Relaxed structures: SnS2

In SnS2, one Sn atom in 12 (site 1 of 2) was replaced by Cr, Fe or Ag. All runs used one cell of 36 atoms, in which the atoms and the lattice relaxed.

Cr substituting for Sn (site 1 of 2) in SnS2 (R-3m), 1 in 12, spin-polarized, relaxed in r2SCAN+rVV10 (our DFT code):
{"group": "R-3m", "cell": {"a": 7.32, "c": 52.445}, "sites": [["Cr", "3a", 0, 0, 0], ["S", "6c", 0, 0, 0.138], ["S", "6c", 0, 0, 0.2513], ["S", "6c", 0, 0, 0.3613], ["S", "18h", 0.0001, 0.5001, 0.138], ["S", "18h", 0.0007, 0.5003, 0.7488], ["S", "18h", 0.0155, 0.5077, 0.6406], ["Sn", "6c", 0, 0, 0.4433], ["Sn", "9e", 0, 0.5, 0], ["Sn", "18h", 0, 0.5, 0.5566]]}

Cr substituting for Sn (site 1 of 2) in SnS2 (R-3m), 1 in 12, spin-polarized, relaxed in rVV10 (our DFT code):
{"group": "R-3m", "cell": {"a": 7.475, "c": 51.427}, "sites": [["Cr", "3a", 0, 0, 0], ["S", "6c", 0, 0, 0.1393], ["S", "6c", 0, 0, 0.2522], ["S", "6c", 0, 0, 0.3622], ["S", "18h", 0.0002, 0.5001, 0.8607], ["S", "18h", 0.0005, 0.5003, 0.748], ["S", "18h", 0.0204, 0.5102, 0.6399], ["Sn", "6c", 0, 0, 0.4437], ["Sn", "9e", 0, 0.5, 0], ["Sn", "18h", 0.0001, 0.5001, 0.4436]]}

Cr substituting for Sn (site 1 of 2) in SnS2 (R-3m), 1 in 12, spin-polarized, relaxed in LDA (CP2K) (doubtful):
{"group": "R-3m", "cell": {"a": 7.241, "c": 49.69}, "sites": [["Cr", "3a", 0, 0, 0], ["S", "6c", 0, 0, 0.1399], ["S", "6c", 0, 0, 0.2526], ["S", "6c", 0, 0, 0.3628], ["S", "18h", 0, 0.5, 0.7477], ["S", "18h", 0.0006, 0.5003, 0.86], ["S", "18h", 0.0302, 0.5151, 0.6396], ["Sn", "6c", 0, 0, 0.444], ["Sn", "9e", 0, 0.5, 0], ["Sn", "18h", 0.0002, 0.5001, 0.4438]]}

Fe substituting for Sn (site 1 of 2) in SnS2 (R-3m), 1 in 12, spin-polarized, relaxed in r2SCAN+rVV10 (our DFT code):
{"group": "R-3m", "cell": {"a": 7.283, "c": 53.333}, "sites": [["Fe", "3a", 0, 0, 0], ["S", "6c", 0, 0, 0.1381], ["S", "6c", 0, 0, 0.2507], ["S", "6c", 0, 0, 0.3608], ["S", "18h", 0.0003, 0.5001, 0.2504], ["S", "18h", 0.0008, 0.5004, 0.862], ["S", "18h", 0.0264, 0.5132, 0.6412], ["Sn", "6c", 0, 0, 0.4439], ["Sn", "9e", 0, 0.5, 0], ["Sn", "18h", 0.0003, 0.5001, 0.5562]]}

Fe substituting for Sn (site 1 of 2) in SnS2 (R-3m), 1 in 12, spin-polarized, relaxed in rVV10 (our DFT code):
{"group": "R-3m", "cell": {"a": 7.439, "c": 52.08}, "sites": [["Fe", "3a", 0, 0, 0], ["S", "6c", 0, 0, 0.1392], ["S", "6c", 0, 0, 0.252], ["S", "6c", 0, 0, 0.362], ["S", "18h", 0.0007, 0.5003, 0.2515], ["S", "18h", 0.0013, 0.5006, 0.8608], ["S", "18h", 0.0299, 0.515, 0.6405], ["Sn", "6c", 0, 0, 0.4441], ["Sn", "9e", 0, 0.5, 0], ["Sn", "18h", 0.0002, 0.5001, 0.5562]]}

Ag substituting for Sn (site 1 of 2) in SnS2 (R-3m), 1 in 12, spin-polarized, relaxed in r2SCAN+rVV10 (our DFT code):
36
Lattice="3.6516 6.3409 0.0195 -7.3032 0 0 0 4.2869 17.8159" pbc="T T T"
Sn -3.657 0.003 -0.001
Sn -1.831 3.174 0.009
Sn 1.82 3.174 0.009
S -1.886 5.318 1.424
S 1.876 5.318 1.424
S -3.657 2.107 1.476
S -0.005 2.18 1.471
S -5.484 1.107 4.457
S -1.83 1.107 4.457
S -3.657 4.278 4.468
S -0.005 4.286 4.458
Sn -3.657 2.16 5.923
Sn -0.005 2.158 5.921
Sn -1.833 5.334 5.936
Sn 1.823 5.334 5.936
S -5.486 3.213 7.39
S -1.828 3.213 7.39
S -3.657 6.384 7.407
S -0.005 6.384 7.403
S -3.657 4.241 10.43
S -0.005 4.24 10.426
S -1.834 7.411 10.443
S 1.824 7.411 10.443
Sn -5.485 5.291 11.897
Sn -1.828 5.291 11.897
Sn -3.657 8.466 11.913
Sn -0.005 8.464 11.91
S -3.657 6.338 13.375
S -0.005 6.346 13.365
S -1.833 9.518 13.376
S 1.822 9.518 13.376
S -5.537 5.317 16.408
S -1.776 5.317 16.408
S -3.657 8.459 16.365
S -0.005 8.527 16.357
Ag -0.005 4.289 17.813

Ag substituting for Sn (site 1 of 2) in SnS2 (R-3m), 1 in 12, spin-polarized, relaxed in rVV10 (our DFT code):
36
Lattice="3.7326 6.4849 0.0221 -7.4652 0 0 0 4.3928 17.4068" pbc="T T T"
Sn -3.738 -0.001 -0.001
Ag -0.005 -0.001 -0.001
Sn -1.872 3.242 0.01
Sn 1.861 3.242 0.01
S -1.925 5.434 1.449
S 1.914 5.434 1.449
S -3.738 2.152 1.502
S -0.005 2.226 1.493
S -5.607 1.128 4.302
S -1.869 1.128 4.302
S -3.738 4.371 4.316
S -0.005 4.385 4.3
Sn -3.738 2.206 5.795
Sn -0.005 2.202 5.791
Sn -1.876 5.452 5.81
Sn 1.865 5.452 5.81
S -5.609 3.283 7.285
S -1.866 3.283 7.285
S -3.738 6.525 7.306
S -0.005 6.526 7.301
S -3.738 4.353 10.125
S -0.005 4.354 10.121
S -1.877 7.596 10.141
S 1.866 7.596 10.141
Sn -5.608 5.426 11.617
Sn -1.868 5.426 11.617
Sn -3.738 8.677 11.636
Sn -0.005 8.673 11.632
S -3.738 6.494 13.127
S -0.005 6.508 13.111
S -1.874 9.75 13.124
S 1.863 9.75 13.124
S -3.738 8.65 15.933
S -0.005 8.724 15.925
S -5.657 5.443 15.978
S -1.818 5.443 15.978
